Relaxed surfaces of Gd2BiO2 (I4/mmm)

Miller indices refer to the conventional cell with roughly a = 3.9 Å, c = 13.6 Å. A slab's termination, or an adsorbate's site, needn't be the most stable one. Unless it was free, the lattice is the bulk crystal's, which may come from another functional.

A (101) slab (6 Bi, 12 Gd and 12 O atoms), relaxed in r2SCAN:
30
Lattice="7.3599 0 0 2.0754 7.5361 0 0 0 26.6516" pbc="T T F"
Bi 6.122 0.319 8.406
O 2.64 1.317 8.634
O 3.8 5.018 8.575
Gd 5.179 6.711 8.945
Gd 4.164 2.88 8.987
Gd 1.117 1.699 10.207
Gd 2.204 5.491 10.162
O 2.666 3.324 10.516
O 3.751 7.066 10.559
Bi 6.377 4.318 11.275
Bi 5.291 0.559 11.397
O 1.663 1.571 12.414
O 2.654 5.346 12.392
Gd 3.21 3.2 12.733
Gd 4.227 6.912 12.763
Gd 7.379 2.053 13.889
Gd 8.396 5.765 13.919
O 2.584 7.394 14.238
O 1.593 3.619 14.26
Bi 4.24 0.87 15.255
Bi 5.23 4.648 15.377
O 7.856 1.899 16.093
O 1.581 5.641 16.136
Gd 3.13 7.266 16.444
Gd 2.043 3.474 16.489
Gd 6.427 2.254 17.707
Gd 7.443 6.085 17.665
O 6.891 0.112 18.018
O 7.806 3.947 18.076
Bi 3.409 1.11 18.246

A (105) slab (10 Bi, 20 Gd and 20 O atoms, net moment 1 μB), relaxed in r2SCAN with the first 18 atoms held:
50
Lattice="7.8167 0 0 -1.9542 11.9164 0 0 0 26.007" pbc="T T F"
Gd 0 2.604 11.42
Gd 3.908 2.604 11.42
O 0 0.35 11.605
O 3.908 0.35 11.605
Bi 1.954 5.507 12.165
Bi 5.863 5.507 12.165
O 0 10.664 12.724
O 3.908 10.664 12.724
Gd 0 8.41 12.909
Gd 3.908 8.41 12.909
Gd 1.954 11.316 13.657
Gd 5.863 11.316 13.657
O 1.954 9.062 13.842
O 5.863 9.062 13.842
Bi 1.954 2.302 14.402
Bi 5.863 2.302 14.402
O 0 7.459 14.961
O 3.908 7.459 14.961
Bi -1.559 11.753 7.635
Bi 1.562 11.751 7.636
O 5.863 5.032 8.092
O 1.956 5.06 8.109
Gd 1.955 2.806 8.486
Gd 5.863 2.81 8.455
Gd 0.002 5.703 8.953
Gd 3.91 5.703 8.956
O -0.015 3.526 9.331
O 3.925 3.527 9.332
Bi 1.939 8.369 10.044
Bi 5.878 8.366 10.042
O 5.863 1.939 10.483
O 1.954 1.994 10.543
Gd 0 11.612 10.666
Gd 3.908 11.587 10.662
Gd 0.003 5.207 15.15
Gd 3.904 5.207 15.152
Gd 1.954 8.185 15.835
Gd 5.862 8.18 15.836
O 1.953 5.863 16.245
O 5.862 5.852 16.215
Bi 3.91 10.807 16.75
Bi -0.001 10.81 16.752
Gd -0.002 1.682 17.246
Gd 3.905 1.684 17.248
O 0.011 4.036 17.16
O 3.895 4.039 17.165
Gd 1.951 4.481 18.034
Gd 5.863 4.478 18.012
O 1.952 2.333 18.185
O 5.861 2.318 18.166

A (001) slab (4 Bi, 8 Gd and 8 O atoms), relaxed in r2SCAN with the first 8 atoms held:
20
Lattice="5.5272 0 0 0 5.5272 0 0 0 26.7506" pbc="T T F"
Bi 0 0 12.239
Bi 2.764 2.764 12.239
Gd 2.764 0 14.511
Gd 0 2.764 14.511
O 1.382 1.382 15.65
O 4.145 1.382 15.65
O 1.382 4.145 15.65
O 4.145 4.145 15.65
Gd 0 0 7.859
Gd 2.763 2.764 7.858
O 1.381 1.382 8.897
O 4.145 1.382 8.897
O 1.381 4.145 8.897
O 4.145 4.145 8.897
Gd 2.763 0 10.13
Gd 0 2.764 10.13
Gd 5.516 0 16.789
Gd 2.775 2.764 16.789
Bi 3.23 0 19.33
Bi 5.06 2.764 19.331

A (105) slab (10 Bi, 20 Gd and 20 O atoms), relaxed in r2SCAN:
50
Lattice="7.8167 0 0 -1.9542 11.9164 0 0 0 26.5663" pbc="T T F"
Bi 7.796 0.063 7.863
O 1.923 5.107 8.205
O 5.879 5.126 8.2
Gd 1.836 2.892 8.564
Gd 5.964 2.904 8.575
Gd 3.898 5.714 9.053
Gd -0.001 5.843 9.085
O 3.9 3.426 9.261
O -0.005 3.645 9.493
Bi 5.838 8.676 9.836
Bi 1.965 8.53 9.966
O 1.944 1.982 10.565
O 5.86 1.999 10.585
Gd -0.083 11.594 10.695
Gd 3.981 11.608 10.702
O 3.9 0.337 11.521
Gd -0.003 2.615 11.548
Gd 3.895 2.593 11.468
O 0.001 0.382 11.713
Bi 5.841 5.641 12.004
Bi 1.959 5.445 12.168
O -0.007 10.655 12.728
O 3.912 10.676 12.739
Gd 3.901 8.431 12.837
Gd 0.01 8.411 12.927
Gd 1.945 11.314 13.639
Gd 5.87 11.295 13.729
O 5.859 9.05 13.828
O 1.961 9.071 13.838
Bi 1.95 2.364 14.398
Bi 5.884 2.169 14.562
O 3.908 7.427 14.853
Gd 3.911 5.195 15.018
O 0.009 7.472 15.045
Gd 0.014 5.216 15.099
Gd 2.037 8.132 15.872
Gd 5.79 8.118 15.864
O 1.965 5.827 16.002
O 5.865 5.81 15.981
Bi -0.011 11.196 16.6
Bi 3.933 11.05 16.731
O 3.913 4.165 17.074
O 0.008 4.383 17.306
Gd 3.909 1.967 17.482
Gd 0.011 2.096 17.513
Gd 2.072 4.918 18.003
Gd 5.761 4.905 17.992
O 1.986 2.703 18.361
O 5.846 2.684 18.367
Bi 3.929 7.747 18.703

A (107) slab (12 Bi, 24 Gd and 24 O atoms, net moment 1.4 μB), relaxed in r2SCAN:
60
Lattice="7.8167 0 0 1.9542 15.2856 0 0 0 27.5889" pbc="T T F"
Bi 1.937 12.195 7.958
O 1.912 1.661 9.041
O 5.882 1.682 9.033
Gd 3.788 14.727 9.035
Gd 7.916 14.741 9.029
Bi 5.803 7.84 9.535
O 5.854 15.107 9.807
Gd 3.896 2.13 9.968
Gd 7.808 2.245 10.034
O 9.759 15.276 10.091
Gd 3.866 11.121 10.617
Gd 7.841 11.122 10.61
O 3.898 13.405 10.83
O 7.807 13.402 10.819
Bi 5.795 5.024 10.992
Bi 2.002 4.713 11.243
O 5.856 11.623 11.516
O 1.942 11.581 11.644
Gd 5.861 13.893 11.823
Gd 1.932 13.854 11.9
Gd 7.751 7.524 12.304
Gd 3.962 7.527 12.386
O 3.885 9.823 12.43
O 7.823 9.812 12.414
Bi 1.968 1.301 12.942
Bi 5.826 1.441 12.852
O 1.938 8.042 13.249
O 5.877 8.096 13.408
Gd 1.943 10.272 13.528
Gd 5.858 10.32 13.457
Gd 3.92 4.106 14.06
Gd 7.822 4.058 14.132
O 7.802 6.283 14.181
O 3.925 6.337 14.34
Bi 3.895 13.077 14.647
Bi 7.854 12.937 14.737
O 1.977 4.556 15.159
O 5.856 4.567 15.174
Gd 1.9 6.851 15.203
Gd 5.928 6.855 15.285
Gd 3.93 0.525 15.689
Gd 7.818 0.485 15.766
O 3.92 2.797 15.945
O 7.824 2.756 16.073
Bi 3.86 9.666 16.346
Bi 7.884 9.355 16.597
O 1.964 0.973 16.759
O 5.872 0.977 16.77
Gd 1.997 3.258 16.972
Gd 5.838 3.256 16.979
O 5.875 14.388 17.498
Gd 5.871 12.133 17.555
Gd 1.966 12.249 17.621
O 1.963 14.557 17.782
Bi 7.876 6.539 18.054
O 3.951 12.718 18.548
O 7.798 12.696 18.556
Gd 4.028 14.937 18.554
Gd 7.717 14.923 18.56
Bi 3.925 2.184 19.631

A (215) slab (14 Bi, 28 Gd and 28 O atoms), relaxed in r2SCAN:
70
Lattice="9.2043 0 0 0.9064 15.3834 0 0 0 25.1901" pbc="T T F"
O 3.822 4.879 7.843
O 8.878 12.571 7.843
Gd 1.836 5.561 8.038
Gd 6.891 13.253 8.038
Bi 1.206 2.138 8.349
Bi 6.262 9.829 8.349
O 2.848 7.295 8.565
O 7.904 14.987 8.565
Gd 4.961 6.667 8.731
Gd 10.016 14.359 8.731
Gd 4.248 3.195 9.229
Gd 9.304 10.887 9.229
O 6.255 2.447 9.263
O 2.106 10.139 9.263
Bi 8.317 7.452 9.419
Bi 4.168 15.144 9.419
O 5.449 4.922 10.045
O 1.3 12.614 10.045
Gd 7.524 4.017 10.157
Gd 3.375 11.709 10.157
Gd 6.614 0.664 10.491
Gd 2.465 8.355 10.491
O 4.548 7.417 10.767
O 9.603 15.109 10.767
Bi 1.689 4.812 11.204
Bi 6.745 12.503 11.204
O 7.918 2.28 11.48
O 3.769 9.972 11.48
Gd 0.787 1.404 11.612
Gd 5.842 9.096 11.612
Gd 5.003 5.66 12.127
Gd 0.854 13.352 12.127
O 7.107 4.829 12.22
O 2.958 12.52 12.22
Bi 4.149 2.238 12.595
Bi 9.204 9.93 12.595
O 6.246 7.339 12.97
O 2.097 15.031 12.97
Gd 8.35 6.508 13.063
Gd 4.201 14.199 13.063
Gd 7.511 3.072 13.578
Gd 3.362 10.763 13.578
O 0.38 2.196 13.71
O 5.435 9.887 13.71
Bi 2.46 7.356 13.986
Bi 7.515 15.048 13.986
O 8.805 4.75 14.423
O 4.656 12.442 14.423
Gd 1.683 3.812 14.7
Gd 6.739 11.504 14.699
Gd 0.774 0.459 15.033
Gd 5.829 8.151 15.033
O 7.904 7.246 15.145
O 3.755 14.937 15.145
Bi 5.037 4.715 15.771
Bi 0.888 12.407 15.771
O 2.043 2.028 15.927
O 7.098 9.72 15.927
Gd 4.05 1.281 15.961
Gd 9.105 8.972 15.961
Gd 8.393 5.5 16.459
Gd 4.244 13.192 16.459
O 1.301 4.873 16.625
O 6.356 12.564 16.625
Bi 7.092 2.338 16.841
Bi 2.943 10.03 16.841
Gd 2.313 6.606 17.152
Gd 7.368 14.298 17.152
O 9.531 7.288 17.347
O 5.382 14.98 17.347

A (1 1 10) slab (10 Bi, 20 Gd and 20 O atoms, net moment 0.8 μB), relaxed in r2SCAN with the first 20 atoms held:
50
Lattice="5.5272 0 0 0 15.41 0 0 0 27.2085" pbc="T T F"
Gd 2.764 3.409 11.36
O 1.382 1.666 11.769
O 4.145 1.666 11.769
Bi 0 9.371 11.769
Gd 2.764 15.333 12.179
Gd 0 5.887 12.583
O 1.382 4.144 12.993
O 4.145 4.144 12.993
Bi 2.764 11.849 12.993
Gd 0 2.401 13.402
Gd 2.764 8.365 13.807
O 1.382 6.622 14.216
O 4.145 6.622 14.216
Bi 0 14.327 14.216
Gd 2.764 4.879 14.625
Gd 0 10.843 15.03
Bi 2.764 1.395 15.439
O 1.382 9.1 15.439
O 4.145 9.1 15.439
Gd 0 7.357 15.849
Gd 0 11.048 7.781
Bi 2.764 2.313 8.088
O 1.324 9.415 8.235
O 4.204 9.415 8.235
Gd 0 7.829 8.881
Gd 2.764 13.869 8.992
Bi 0 4.251 9.062
O 1.385 12.082 9.196
O 4.142 12.082 9.196
Gd 2.764 10.213 9.7
Gd 0 1.028 10.162
Bi 2.764 6.702 10.48
O 1.365 14.569 10.503
O 4.162 14.569 10.503
Gd 0 12.792 10.906
Gd 2.764 13.384 16.303
Bi 0 4.064 16.728
O 1.399 11.607 16.705
O 4.129 11.607 16.705
Gd 2.764 9.738 17.047
Gd 0 0.553 17.508
O 1.378 14.095 18.013
O 4.149 14.095 18.013
Bi 2.764 6.516 18.147
Gd 0 12.308 18.217
Gd 2.764 2.937 18.328
O 1.44 1.352 18.974
O 4.087 1.352 18.974
Bi 0 8.453 19.121
Gd 2.764 15.129 19.427

A (116) slab (6 Bi, 12 Gd and 12 O atoms, net moment 0.4 μB), relaxed in r2SCAN with the first 10 atoms held:
30
Lattice="5.5272 0 0 0 10.7363 0 0 0 24.1619" pbc="T T F"
Gd 0 1.378 11.204
O 1.382 3.168 11.203
O 4.145 3.168 11.203
Gd 0 4.959 11.202
Bi 0 8.536 11.203
Gd 2.764 3.512 12.96
O 1.382 5.302 12.959
O 4.145 5.302 12.959
Gd 2.764 7.093 12.958
Bi 2.764 10.671 12.959
O 1.324 9.581 7.727
O 4.203 9.581 7.727
Gd 0 0.597 7.752
Bi 0 4.572 7.792
Gd 0 7.92 7.974
O 1.392 1.054 9.395
O 4.136 1.054 9.395
Bi 2.764 6.377 9.429
Gd 2.764 9.93 9.367
Gd 2.764 2.885 9.487
Bi 0 2.094 14.733
Gd 0 5.586 14.675
O 1.372 7.416 14.767
O 4.155 7.416 14.767
Gd 0 9.277 14.795
Gd 2.764 0.551 16.188
Bi 2.764 3.898 16.37
Gd 2.764 7.874 16.41
O 1.44 9.626 16.435
O 4.087 9.626 16.435
